Relaxed surfaces of InSnFO3 (P42/m)

Miller indices refer to the conventional cell with roughly a = 10.8 Å, c = 3.2 Å. A slab's termination, or an adsorbate's site, needn't be the most stable one. Unless it was free, the lattice is the bulk crystal's, which may come from another functional.

A (211) slab (16 F, 16 In, 48 O and 16 Sn atoms), relaxed in r2SCAN:
96
Lattice="11.3167 0 0 -1.8896 12.5129 0 0 0 25.3084" pbc="T T F"
O 1.047 2.872 7.323
O 5.205 12.279 7.368
O -0.681 11.896 7.512
O 5.125 5.353 7.802
O 1.397 9.763 7.913
O 2.703 7.045 7.989
F 7.634 3.288 8.075
F 9.632 1.328 8.24
In 0.526 1.124 8.316
In 0.976 4.484 8.335
In 7.002 5.172 8.556
Sn 4.521 10.978 8.605
Sn 4.538 7.011 8.707
Sn 0.816 11.502 8.709
In 7.648 1.233 8.828
Sn 1.259 8.085 8.9
F 8.963 5.655 9.206
O 0.527 6.16 9.242
O 6.566 7.141 9.209
O 4.399 9.117 9.22
O 2.797 11.716 9.326
O 2.502 0.945 9.386
F -0.453 3.686 9.689
O -0.565 8.43 9.83
O 6.001 1.844 10.026
O 5.371 11.958 10.135
O -0.01 0.739 10.358
F 6.763 4.826 10.746
In 10.272 6.471 10.651
O 4.231 6.897 10.712
O 1.907 8.68 10.735
O 0.226 11.143 10.653
F 8.514 2.465 10.769
Sn 5.511 0.083 11.071
Sn 1.857 0.622 11.283
In 10.568 2.396 11.286
In 6.331 6.941 11.279
Sn 3.814 8.839 11.369
Sn 0.106 9.351 11.587
In 6.6 2.919 11.709
F 8.373 7.019 11.854
O 3.79 0.797 11.982
O 1.319 2.514 11.987
F 9.999 4.696 11.961
O 5.8 8.802 11.987
O 3.491 10.781 12.043
O -0.324 7.446 12.36
O 9.705 9.893 12.602
O 6.314 1.071 12.706
O 5.027 3.518 12.948
O 1.212 0.183 13.265
O 10.22 2.162 13.322
F 6.021 6.268 13.348
O 3.384 8.45 13.321
O 0.913 10.167 13.326
F 7.647 3.945 13.455
In 9.419 8.045 13.599
Sn 4.597 1.613 13.722
Sn 0.889 2.125 13.939
In 9.689 4.023 14.03
In 5.452 8.568 14.023
Sn 2.846 10.342 14.025
Sn -0.808 10.881 14.237
F 7.505 8.499 14.539
O 2.796 2.284 14.574
O 0.472 4.067 14.596
F 9.257 6.138 14.562
In 5.748 4.493 14.657
O 2.588 12.334 14.656
O 4.713 10.225 14.95
O 8.759 11.519 15.174
O -1.298 9.12 15.283
O 5.268 2.534 15.478
F 5.156 7.278 15.619
O 2.201 10.019 15.922
O 0.017 11.761 15.982
O 0.304 1.847 16.089
O 9.454 3.823 16.099
O 4.176 4.804 16.066
F 7.057 5.309 16.102
Sn 3.444 2.879 16.409
In 8.372 9.731 16.481
Sn 0.165 3.953 16.601
Sn 1.998 11.975 16.599
Sn -1.707 12.499 16.704
In 9.017 5.792 16.752
In 3.727 6.48 16.974
In 4.177 9.84 16.993
F 6.388 9.636 17.069
F 8.386 7.677 17.233
O 2 3.919 17.319
O 3.306 1.201 17.396
O -0.422 5.611 17.506
O 3.495 11.581 17.797
O 8.925 11.198 17.94
O 3.657 8.092 17.986
